Relaxed structures from a DFT study of Zr(NMe2)4 adsorbed on bare Si(100), with buckled dimers (p(2×2))

They can include metastable forms and reference structures, such as a clean host or a free molecule. Learned potentials proposed many of the starting structures, and made any amorphous part.

A slab (C8H40N4Si56Zr), relaxed in r2SCAN+rVV10 with the first 32 atoms held:
109
Lattice="10.8715 0 0 0 10.8715 0 0 0 33" pbc="T T F"
H 0.814 0.797 5.007
H 6.227 0.815 5
H 1.92 1.904 5.007
H 7.338 1.927 5
H 3.515 3.532 5.007
H 8.969 3.509 5
H 4.622 4.638 5.007
H 10.08 4.62 5
H 6.25 6.233 5.007
H 0.791 6.251 5
H 7.356 7.339 5.007
H 1.903 7.362 5
H 3.533 8.945 5
H 8.951 8.968 5.007
H 4.644 10.056 5
H 10.057 10.074 5.007
Si 0 0 5.929
Si 5.436 0 5.929
Si 2.718 2.718 5.929
Si 8.154 2.718 5.929
Si 0 5.436 5.929
Si 5.436 5.436 5.929
Si 2.718 8.154 5.929
Si 8.154 8.154 5.929
Si 4.077 1.359 7.287
Si 9.513 1.359 7.287
Si 1.359 4.077 7.287
Si 6.795 4.077 7.287
Si 4.077 6.795 7.287
Si 9.513 6.795 7.287
Si 1.359 9.513 7.287
Si 6.795 9.513 7.287
Si 8.151 0.011 8.646
Si 5.487 2.676 8.64
Si 10.821 2.76 8.641
Si 8.157 5.426 8.645
Si 2.709 5.455 8.642
Si 0.044 8.122 8.647
Si 5.392 8.186 8.647
Si 2.727 10.853 8.642
Si 1.329 1.369 9.891
Si 4.107 4.067 9.889
Si 6.763 6.797 9.924
Si 9.545 9.511 9.923
Si 6.824 1.34 10.095
Si 9.482 4.096 10.095
Si 1.384 6.792 10.095
Si 4.052 9.517 10.096
Si 2.72 2.718 11.155
Si 8.154 8.154 11.214
Si 0.02 0.004 11.268
Si 5.417 5.432 11.267
Si 8.152 2.718 11.526
Si -0.001 5.442 11.472
Si 2.718 8.154 11.536
Si 5.436 10.867 11.473
Si 4.003 1.472 12.647
Si 1.433 3.966 12.642
Si 9.497 6.923 12.73
Si 6.812 9.385 12.73
Si 9.679 1.39 12.8
Si 6.625 4.045 12.804
Si 4.207 6.763 12.786
Si 1.229 9.545 12.79
Si 7.443 6.111 13.486
Si 8.864 10.196 13.49
Si 2.181 0.582 13.823
Si 3.255 4.855 13.82
Si 0.553 2.325 14.101
Si 4.88 3.113 14.11
Si 5.915 7.714 14.157
Si 10.393 8.593 14.16
H 4.782 0.227 15.199
H 0.649 5.221 15.19
H 1.521 6.762 15.35
H 3.914 9.558 15.384
N 2.707 0.427 15.582
N 2.723 5.021 15.576
C 1.441 5.737 15.734
C 3.991 10.59 15.751
H 3.83 6.748 16.148
Zr 2.703 2.725 16.195
H 1.606 9.572 16.166
H 0.712 0.221 16.277
H 4.718 5.225 16.271
C 3.74 5.689 16.417
C 1.691 10.633 16.426
H 10.467 2.273 16.778
H 5.799 3.123 16.812
H 1.165 5.781 16.789
H 4.265 10.564 16.808
H 3.461 5.617 17.471
H 1.97 10.716 17.48
C 10.746 2.879 17.638
H 10.173 3.818 17.583
H 6.056 1.602 17.674
N 4.061 2.319 17.698
C 5.498 2.552 17.688
N 1.306 3.135 17.662
H 10.434 2.36 18.557
H 5.803 3.095 18.595
H 4.231 0.613 18.938
C 3.721 1.588 18.907
C 1.619 3.892 18.863
H 2.688 4.084 18.941
H 1.089 4.856 18.874
H 2.648 1.416 18.976
H 4.04 2.137 19.805
H 1.302 3.351 19.767

A slab (C8H40N4Si56Zr), relaxed in r2SCAN+rVV10 with the first 32 atoms held:
109
Lattice="10.8715 0 0 0 10.8715 0 0 0 33" pbc="T T F"
H 0.814 0.797 5.007
H 6.227 0.815 5
H 1.92 1.904 5.007
H 7.338 1.927 5
H 3.515 3.532 5.007
H 8.969 3.509 5
H 4.622 4.638 5.007
H 10.08 4.62 5
H 6.25 6.233 5.007
H 0.791 6.251 5
H 7.356 7.339 5.007
H 1.903 7.362 5
H 3.533 8.945 5
H 8.951 8.968 5.007
H 4.644 10.056 5
H 10.057 10.074 5.007
Si 0 0 5.929
Si 5.436 0 5.929
Si 2.718 2.718 5.929
Si 8.154 2.718 5.929
Si 0 5.436 5.929
Si 5.436 5.436 5.929
Si 2.718 8.154 5.929
Si 8.154 8.154 5.929
Si 4.077 1.359 7.287
Si 9.513 1.359 7.287
Si 1.359 4.077 7.287
Si 6.795 4.077 7.287
Si 4.077 6.795 7.287
Si 9.513 6.795 7.287
Si 1.359 9.513 7.287
Si 6.795 9.513 7.287
Si 8.145 0.012 8.646
Si 5.476 2.683 8.642
Si 10.826 2.764 8.642
Si 2.702 5.448 8.645
Si 8.174 5.417 8.64
Si 0.037 8.114 8.646
Si 5.398 8.193 8.64
Si 2.726 10.862 8.646
Si 1.331 1.379 9.905
Si 4.092 4.063 9.91
Si 6.785 6.807 9.892
Si 9.522 9.489 9.918
Si 6.823 1.354 10.088
Si 9.501 4.093 10.106
Si 1.366 6.769 10.097
Si 4.061 9.528 10.091
Si 2.715 2.714 11.233
Si 5.479 5.406 11.213
Si 8.182 8.102 11.23
Si 0.001 10.866 11.239
Si 5.442 0.011 11.476
Si 8.153 2.722 11.515
Si 10.865 5.442 11.524
Si 2.712 8.153 11.489
Si 4.189 6.734 12.701
Si 6.848 9.411 12.701
Si 9.672 1.373 12.776
Si 4.086 1.495 12.752
Si 1.346 3.917 12.77
Si 6.713 4.154 12.753
Si 9.447 6.885 12.785
Si 1.218 9.5 12.766
Si 2.035 0.682 13.489
Si 3.426 4.672 13.465
Si 8.915 10.164 13.467
Si 6.078 7.505 13.893
Si 7.742 5.84 14.046
Si 5.039 3.166 14.14
Si 0.469 2.254 14.227
Si 10.433 8.556 14.189
H 7.704 2.327 15.515
H 3.981 9.095 15.451
H 8.819 3.695 15.572
H 3.647 7.356 15.576
N 5.702 7.852 15.632
H 6.299 9.902 15.748
C 4.296 8.157 15.93
H 7.597 8.725 16.023
C 8.192 3.052 16.191
C 6.535 8.925 16.195
H 4.124 5.053 16.788
Zr 6.982 5.858 16.849
H 8.852 2.482 16.862
N 7.208 3.812 16.936
H 9.883 5.016 16.887
H 10.712 6.575 16.957
H 4.167 8.257 17.01
H 5.827 2.218 17.081
H 6.351 8.997 17.271
C 9.987 5.93 17.473
N 8.711 6.609 17.621
C 6.402 2.901 17.727
C 4.105 5.482 17.798
H 3.311 6.243 17.825
H 9.511 8.55 17.857
N 5.399 6.02 18.156
H 7.042 2.283 18.373
H 5.704 3.443 18.362
C 8.868 7.83 18.384
H 3.801 4.673 18.48
H 10.407 5.658 18.452
H 7.907 8.312 18.573
H 9.328 7.625 19.361
C 5.407 6.582 19.487
H 4.704 7.425 19.582
H 6.404 6.942 19.75
H 5.117 5.835 20.241

The free adsorbate (C8H24N4Zr), relaxed in r2SCAN+rVV10:
37
C8H24N4Zr
Zr -0.062 0 -0.014
C -0.562 2.718 -1.437
N 0.417 1.755 -0.982
C 1.769 2.227 -1.179
H -0.46 3.684 -0.917
H -0.463 2.92 -2.514
H -1.577 2.35 -1.261
H 2.493 1.492 -0.816
H 1.958 3.169 -0.642
H 1.984 2.41 -2.243
C -2.046 1.281 1.717
N -1.926 0.141 0.833
C -3.148 -0.616 0.726
H -2.284 0.984 2.75
H -1.104 1.847 1.753
H -2.827 1.982 1.386
H -3.013 -1.461 0.048
H -3.976 -0.003 0.338
H -3.47 -1.012 1.701
C 0.235 -1.519 -2.842
N -0.023 -1.492 -1.423
C -0.188 -2.819 -0.864
H 0.365 -0.504 -3.221
H -0.592 -1.987 -3.397
H 1.145 -2.092 -3.081
H -0.355 -2.766 0.22
H -1.049 -3.346 -1.3
H 0.701 -3.449 -1.023
C 2.66 -0.945 1.003
N 1.372 -0.429 1.414
C 1.266 -0.332 2.851
H 2.705 -1.055 -0.085
H 3.485 -0.281 1.305
H 2.864 -1.935 1.44
H 0.283 0.046 3.143
H 1.403 -1.309 3.339
H 2.024 0.346 3.273
